Relaxed surfaces of Gd3BiO6 (R-3)

Miller indices refer to the conventional cell with roughly a = 6.0 Å, c = 30.2 Å. A slab's termination, or an adsorbate's site, needn't be the most stable one. Unless it was free, the lattice is the bulk crystal's, which may come from another functional.

A (0001) slab (4 Bi, 12 Gd and 24 O atoms), relaxed in r2SCAN:
40
Lattice="5.992 0 0 -2.996 5.1893 0 0 0 34.5753" pbc="T T F"
Bi 0 0 7.801
O -0.838 1.635 8.785
O 1.999 3.646 8.785
O -1.161 5.097 8.785
Gd 2.996 1.73 9.593
Gd 0 3.46 10.13
O 3.78 0.167 11.147
O 1.251 1.832 11.147
O 3.957 3.19 11.147
Gd 0 0 11.894
Gd 2.996 1.73 12.819
O 1.72 0.019 13.58
O 5.116 1.48 13.58
O 2.153 3.691 13.58
Gd 0 3.46 14.362
Gd 0 0 15.233
O 0.635 1.972 16.109
O -1.606 3.654 16.109
O 0.971 4.753 16.109
Bi 2.996 1.73 16.929
Bi 0 3.46 17.649
O 2.025 0.436 18.469
O 4.602 1.536 18.469
O 2.361 3.217 18.469
Gd 0 0 19.344
Gd 2.996 1.73 20.215
O 0.843 1.499 20.997
O -2.12 3.71 20.997
O 1.276 5.17 20.997
Gd 0 3.46 21.758
Gd 0 0 22.684
O -0.961 1.999 23.43
O 1.745 3.357 23.43
O -0.784 5.022 23.43
Gd 2.996 1.73 24.447
Gd 0 3.46 24.984
O 4.157 0.092 25.792
O 0.997 1.543 25.792
O 3.834 3.555 25.792
Bi 0 0 26.776

A (10-14) slab (6 Bi, 18 Gd and 36 O atoms), relaxed in r2SCAN:
60
Lattice="5.992 0 0 0 12.1396 0 0 0 26.4003" pbc="T T F"
O 0.962 8.403 7.83
O 0.859 2.282 7.901
O 2.029 5.307 7.914
Bi 0.142 10.392 7.873
O 2.157 11.3 7.853
Gd 2.82 1.376 8.117
Gd 2.856 7.367 8.094
Gd 0.098 4.36 8.189
O 4.258 9.036 8.692
O 4.698 6.057 8.949
O 4.197 3 8.994
O 4.599 12.133 8.966
Bi 3.101 10.739 9.746
Gd 5.91 7.78 9.829
Gd 5.916 1.587 9.896
Gd 3.009 4.691 9.912
O 0.504 10.122 9.977
O 2.062 0.833 10.083
O 0.829 3.992 10.244
O 2.127 7.072 10.195
O 5.089 8.223 11.925
O 5.37 2.105 12.003
O 3.818 5.144 12.009
O 4.074 11.501 12.049
Gd 0.04 10.434 12.188
Bi 3.005 1.305 12.261
Gd 5.951 4.344 12.322
Gd 2.993 7.36 12.279
O 1.429 12.021 12.918
O 1.761 9.064 13.138
O 1.235 6.035 13.261
O 1.567 3.077 13.483
Bi 5.984 1.653 14.14
Gd 0.003 7.738 14.119
Gd 3.037 10.753 14.078
Gd 2.957 4.665 14.211
O 3.619 0.852 14.398
O 4.915 3.596 14.352
O 5.171 9.954 14.391
O 3.898 6.876 14.474
O 0.869 8.027 16.204
O 2.169 11.106 16.157
O 0.933 2.123 16.32
O 2.491 4.977 16.422
Gd 3.072 1.367 16.506
Gd 5.981 10.407 16.488
Gd 3.077 7.319 16.57
Bi 5.887 4.356 16.655
O 4.39 2.962 17.435
O 4.791 12.097 17.408
O 4.29 9.04 17.451
O 4.729 6.059 17.708
Gd 2.899 10.737 18.213
Gd 0.176 1.581 18.287
Gd 0.14 7.73 18.304
O 2.137 0.675 18.502
O 0.839 3.799 18.548
Bi 2.855 4.707 18.525
O 0.967 9.789 18.486
O 2.034 6.695 18.569

A (11-23) slab (8 Bi, 24 Gd and 48 O atoms), relaxed in r2SCAN:
80
Lattice="10.3785 0 0 -1.7298 10.4151 0 0 0 27.3749" pbc="T T F"
O 8.407 2.114 7.61
Bi 5.262 10.308 8.127
Gd -0.097 1.905 8.665
O 8.303 5.421 8.827
O 6.761 9.069 8.929
Gd 7.297 3.373 8.99
O 4.891 6.185 9.084
O 1.899 6.218 9.278
O 3.63 9.653 9.306
O 1.466 3.317 9.525
Gd 3.447 4.552 9.464
Gd -0.006 5.2 9.715
O 7.148 1.147 9.796
Gd 6.871 6.81 9.815
O 0.359 0.452 10.135
O 5.19 3.21 10.138
O 9.203 3.158 10.118
Gd 3.476 7.658 10.166
O 3.133 0.587 10.567
Bi 0.154 9.268 10.683
Gd 5.243 1.019 11.08
Bi 7.011 9.829 11.068
O 8.348 8.091 11.209
O 5.508 8.121 11.264
Gd 1.75 1.973 11.609
O 3.437 5.34 11.551
O 7.154 5.296 11.715
O 1.919 8.095 11.799
O -0.181 5.362 11.895
Gd 8.625 3.487 12.264
Gd 5.227 4.195 12.38
O -0.297 10.205 12.572
O 3.642 2.441 12.743
O 6.719 2.382 12.659
Gd 1.774 6.017 12.941
Gd 8.599 6.721 13.026
O 3.986 10.016 12.954
O 0.016 2.313 13.106
O 6.79 9.819 13.506
Bi 5.152 8.226 13.567
Bi 1.766 9.16 13.808
O 0.129 7.567 13.872
O 8.633 4.654 14.269
Gd 0.05 0.247 14.35
Gd 6.876 0.953 14.434
O 2.934 7.37 14.42
O 5.007 4.53 14.632
O 1.93 4.588 14.716
O 7.214 7.177 14.804
Gd 3.422 2.775 14.995
Gd 0.024 3.482 15.11
O 8.831 1.607 15.48
O 4.997 9.29 15.575
O 1.497 1.674 15.661
O 5.213 1.632 15.824
Gd 6.899 4.994 15.766
O 1.412 9.265 16.111
O -1.429 9.293 16.171
Gd 3.407 5.951 16.294
Bi -0.09 7.556 16.309
Bi 6.763 8.114 16.692
O 5.517 6.378 16.812
O 3.461 3.763 17.235
O 8.291 6.52 17.239
Gd 3.444 9.731 17.207
O -0.553 3.813 17.255
Gd 1.778 0.161 17.561
O 1.504 5.823 17.583
Gd 8.656 1.77 17.661
Gd 5.202 2.421 17.912
O 7.185 3.653 17.851
O 6.749 0.754 18.097
O 3.296 7.734 18.068
O 3.757 0.789 18.291
Gd 1.354 3.596 18.383
O 0.163 8.316 18.448
O 0.346 1.548 18.548
Gd 8.748 5.065 18.709
Bi 1.665 7.08 19.249
O 0.242 4.849 19.765

A (2-1-16) slab (10 Bi, 30 Gd and 60 O atoms), relaxed in r2SCAN:
100
Lattice="10.3785 0 0 3.4595 11.6362 0 0 0 28.6097" pbc="T T F"
Bi 7.674 6.234 7.815
O 9.243 7.532 7.982
Gd 11.929 11.255 8.325
O 8.535 1.608 8.851
O 5.359 4.773 8.968
Gd 3.393 3.599 9.069
O 3.811 7.519 9.095
O 6.651 7.596 9.116
Gd 5.054 9.435 9.174
O 1.971 1.896 9.255
O 4.955 1.955 9.287
O 8.215 4.933 9.317
Gd 8.643 9.075 9.433
O 6.973 10.495 9.399
O 10.295 10.603 9.406
Gd 6.825 3.039 9.485
O 3.311 10.875 9.458
O 1.967 5.156 9.675
Bi 12.145 7.218 10.084
Gd 10.453 1.615 10.278
Bi 5.135 6.44 10.415
Gd 3.496 0.772 10.549
O 4.977 8.962 11.228
O 3.482 3.297 11.341
Gd 8.669 5.247 11.516
O 7.099 3.355 11.643
O 10.582 6.352 11.571
O 9.089 9.046 11.566
O 10.146 3.369 11.655
Gd 10.376 11.082 11.668
O 1.486 0.568 11.826
O 2.972 6.601 11.782
O 8.877 0.577 11.895
Gd 1.701 4.561 11.936
O 11.873 9.246 11.863
Gd 3.42 10.367 12.053
O 5.106 0.714 12.24
O 7.122 6.698 12.203
Gd 5.15 3.007 12.829
Bi 6.896 8.822 12.789
Bi 10.439 8.189 13.137
Gd 8.651 2.401 13.247
O 10.144 10.374 13.835
O 8.658 4.705 13.859
Gd 3.489 6.804 13.998
Gd 1.75 0.954 14.091
O 4.953 4.891 14.122
O 5.432 7.868 14.144
O 1.924 4.969 14.18
O 3.901 10.629 14.169
O 6.726 2.035 14.419
O 8.209 8.011 14.43
O 3.698 2.113 14.478
Gd 6.9 6.05 14.508
O 6.678 10.772 14.456
Gd 5.161 0.201 14.603
O 10.371 2.299 14.741
O 12.344 8.267 14.764
Gd 10.377 4.602 15.353
Bi 12.049 10.452 15.463
Gd 3.5 3.997 15.771
Bi 5.213 9.819 15.811
O 1.528 0.306 16.396
O 3.543 6.29 16.359
Gd 8.689 8.273 16.547
Gd 6.95 2.444 16.664
O 10.152 6.427 16.703
O 10.615 9.395 16.736
O 5.679 0.403 16.818
O 7.165 6.436 16.772
O 8.883 3.635 16.944
Gd 12.111 7.559 16.931
O 8.447 0.652 17.029
O 1.551 3.649 16.956
O 3.02 9.595 17.034
Gd 10.36 1.757 17.084
O 5.168 3.707 17.259
O 7.131 9.678 17.371
Gd 5.154 6.232 18.05
Bi 3.515 0.565 18.186
Gd 8.576 5.389 18.321
Bi 10.342 11.423 18.516
O 6.682 1.849 18.924
Gd 1.824 3.965 19.115
O 8.798 7.765 19.14
O 12.192 8.038 19.193
O 5.136 8.145 19.2
Gd 3.466 9.565 19.167
O 10.815 2.071 19.282
O 3.695 5.049 19.311
O 6.679 5.109 19.345
Gd 7.055 9.205 19.424
Gd 5.257 3.406 19.531
O 5.458 11.045 19.484
O 8.298 11.121 19.505
O 3.292 2.231 19.633
O 10.493 5.396 19.748
Gd 10.558 7.386 20.274
O 13.245 11.109 20.618
Bi 0.976 0.77 20.785

A (2-1-13) slab (8 Bi, 24 Gd and 48 O atoms), relaxed in r2SCAN:
80
Lattice="10.3785 0 0 -1.7298 10.4151 0 0 0 27.0992" pbc="T T F"
Bi 1.863 7.285 7.834
O 0.205 5.998 8.075
O -0.476 3.125 8.154
Gd 8.531 4.91 8.308
O 6.994 3.261 8.424
O 2.862 2.296 8.482
Gd 1.493 3.929 8.789
O 2.815 5.854 8.986
O 4.673 8.521 8.986
O 1.503 8.845 9.231
Gd 5.031 2.611 9.313
O 7.317 6.37 9.401
O -1.425 9.131 9.404
Gd 8.569 1.989 9.49
Gd 1.816 0.423 9.695
Bi 6.485 8.246 10.028
Gd 3.388 9.702 10.261
O 6.565 1.142 10.357
O 8.746 4.044 10.53
Bi -0.486 7.696 10.631
O 3.755 1.099 10.735
O 0.106 1.54 10.728
O 1.9 4.017 11.005
O 4.959 4.004 10.959
Gd 3.416 5.847 11.182
Gd 6.964 5.247 11.441
O 5.395 6.93 11.43
O -0.101 9.492 11.747
Gd -0.004 3.509 12.067
O 8.361 7.042 12.078
Gd 3.39 2.662 12.336
O 1.93 7.139 12.277
O 3.848 9.494 12.346
O 6.623 9.712 12.503
Gd 6.834 1.035 12.721
Gd 10.322 0.259 12.801
O 8.812 2.123 13.144
O 3.524 4.793 13.348
O 1.464 2.097 13.366
Bi 1.64 9.015 13.441
Bi 5.282 8.367 13.623
O 5.128 2.174 13.715
O 7.187 4.87 13.696
O -0.16 4.844 13.918
Gd 1.817 5.931 14.343
Gd 8.708 6.709 14.263
O 0.298 7.67 14.559
Gd 5.261 4.305 14.728
O 3.074 7.888 14.717
O 4.992 10.244 14.786
Gd 8.656 3.458 14.996
O -1.44 10.341 14.984
O 7.022 7.891 15.315
O 3.256 0.037 15.632
Gd 1.687 1.721 15.622
Gd 5.236 1.119 15.882
O 3.692 2.963 16.104
O 6.752 2.95 16.058
O 8.546 5.428 16.334
O 4.896 5.868 16.327
Bi 7.408 9.687 16.432
O -0.094 2.924 16.532
O 2.087 5.825 16.706
Gd 3.534 7.68 16.803
Bi 0.436 9.137 17.035
Gd 6.835 6.545 17.367
Gd 0.083 4.978 17.573
O 1.334 0.598 17.661
Gd 3.621 4.356 17.75
O 8.347 8.251 17.66
O 5.419 8.539 17.831
O 5.837 1.113 18.078
O 2.248 8.862 18.077
Gd 7.159 3.038 18.273
O 1.658 3.706 18.638
O 5.79 4.672 18.58
Gd 0.121 2.058 18.755
O 9.127 3.842 18.908
O 8.448 0.969 18.986
Bi 5.06 10.097 19.229

A (2-1-16) slab (10 Bi, 30 Gd and 60 O atoms), relaxed in r2SCAN:
100
Lattice="10.3785 0 0 3.4595 11.6362 0 0 0 27.8328" pbc="T T F"
Bi 10.259 8.399 7.784
Gd 8.509 2.617 7.952
O 10.017 10.386 8.125
O 8.553 4.632 8.407
O 5.444 7.799 8.51
Gd 3.447 6.717 8.747
O 3.856 10.591 8.727
Gd 1.698 0.866 8.844
O 1.993 5.032 8.849
O 4.974 5.078 8.941
O 6.712 10.791 8.87
Gd 5.194 0.304 9.047
O 3.616 1.941 9.045
O 6.867 1.939 9.005
Gd 6.904 6.142 9.027
O 8.707 7.723 8.973
O 10.268 2.321 9.112
O 11.977 8.22 9.069
Gd 10.454 4.725 9.862
Bi 5.352 9.497 9.856
Bi 12.228 10.528 9.887
Gd 3.509 3.84 10.134
O 1.504 0.474 10.932
O 3.466 6.494 10.941
O 5.638 0.454 11.171
Gd 6.873 2.508 11.229
O 7.102 6.481 11.209
Gd 8.68 8.33 11.176
O 10.592 9.443 11.23
O 10.169 6.426 11.325
O 1.486 3.699 11.422
O 2.976 9.569 11.421
O 8.449 0.657 11.487
O 8.825 3.679 11.462
Gd 10.337 1.888 11.65
Gd 12.045 7.67 11.619
O 5.106 3.821 11.839
O 7.117 9.758 11.851
Bi 3.381 0.246 12.38
Gd 5.153 6.125 12.411
Gd 8.657 5.48 12.836
Bi 10.364 11.285 12.817
O 6.675 1.832 13.412
O 8.675 7.792 13.474
Gd 3.502 9.879 13.627
Gd 1.749 4.061 13.693
O 10.785 2.119 13.781
O 4.955 7.962 13.776
O 12.307 8.025 13.826
O 5.445 10.945 13.795
O 3.204 2.233 14.038
O 6.721 5.154 14.007
O 3.694 5.216 14.057
Gd 6.9 9.117 14.14
O 8.243 11.06 14.051
Gd 5.147 3.3 14.206
O 10.353 5.386 14.358
O 12.353 11.346 14.42
Bi 8.664 1.894 15.017
Gd 10.37 7.699 14.997
Gd 3.496 7.054 15.422
Bi 1.809 1.296 15.453
O 1.532 3.42 15.981
O 3.543 9.358 15.994
Gd 6.982 5.508 16.214
Gd 8.691 11.29 16.183
O 7.119 0.886 16.346
O 5.673 3.61 16.412
O 7.163 9.479 16.41
O 10.203 9.5 16.371
O 8.858 6.753 16.507
O 8.436 3.735 16.602
O 11.926 6.697 16.623
Gd 12.154 10.671 16.604
O 9.931 1.088 16.662
Gd 10.347 4.849 16.657
O 3.685 1.068 16.901
O 5.184 6.684 16.892
Gd 5.14 9.338 17.698
Bi 6.799 2.651 17.946
Bi 3.297 3.682 17.978
Gd 8.574 8.453 17.971
O 8.759 10.858 18.72
Gd 10.374 1.238 18.786
O 7.05 4.958 18.763
Gd 12.124 7.037 18.806
O 5.033 11.237 18.787
O 12.16 11.24 18.828
O 10.32 5.456 18.86
O 3.675 8.1 18.891
Gd 3.492 0.676 18.989
O 1.937 2.387 18.964
O 6.656 8.146 18.984
O 4.793 2.587 19.106
Gd 5.202 6.461 19.086
O 3.205 5.379 19.323
O 10.474 8.547 19.426
O 9.01 2.793 19.708
Gd 10.519 10.562 19.881
Bi 8.768 4.779 20.049
